Relaxed crystal structures

NbMoSe4 (P-6m2), relaxed in rev-vdW-DF2:
{"group": "P-6m2", "cell": {"a": 3.386, "c": 12.684}, "sites": [["Nb", "1a", 0, 0, 0], ["Mo", "1b", 0, 0, 0.5], ["Se", "2h", "1/3", "2/3", 0.1345], ["Se", "2i", "2/3", "1/3", 0.3704]]}

NbMoTe4 (P-6m2), relaxed in rev-vdW-DF2:
{"group": "P-6m2", "cell": {"a": 3.631, "c": 13.554}, "sites": [["Nb", "1a", 0, 0, 0], ["Mo", "1b", 0, 0, 0.5], ["Te", "2h", "1/3", "2/3", 0.1362], ["Te", "2i", "2/3", "1/3", 0.3693]]}

TaWSe4 (P-6m2), relaxed in rev-vdW-DF2:
{"group": "P-6m2", "cell": {"a": 3.381, "c": 12.882}, "sites": [["Ta", "1a", 0, 0, 0], ["W", "1b", 0, 0, 0.5], ["Se", "2h", "1/3", "2/3", 0.1322], ["Se", "2i", "2/3", "1/3", 0.3716]]}

NbMoS4 (P-6m2), relaxed in rev-vdW-DF2:
{"group": "P-6m2", "cell": {"a": 3.255, "c": 11.964}, "sites": [["Nb", "1a", 0, 0, 0], ["Mo", "1b", 0, 0, 0.5], ["S", "2h", "1/3", "2/3", 0.1329], ["S", "2i", "2/3", "1/3", 0.3716]]}

TaMoSe4 (P-6m2), relaxed in rev-vdW-DF2:
{"group": "P-6m2", "cell": {"a": 3.384, "c": 12.792}, "sites": [["Ta", "1a", 0, 0, 0], ["Mo", "1b", 0, 0, 0.5], ["Se", "2h", "1/3", "2/3", 0.1331], ["Se", "2i", "2/3", "1/3", 0.3714]]}

TaWS4 (P-6m2), relaxed in rev-vdW-DF2:
{"group": "P-6m2", "cell": {"a": 3.251, "c": 12.135}, "sites": [["Ta", "1a", 0, 0, 0], ["W", "1b", 0, 0, 0.5], ["S", "2h", "1/3", "2/3", 0.1309], ["S", "2i", "2/3", "1/3", 0.3727]]}
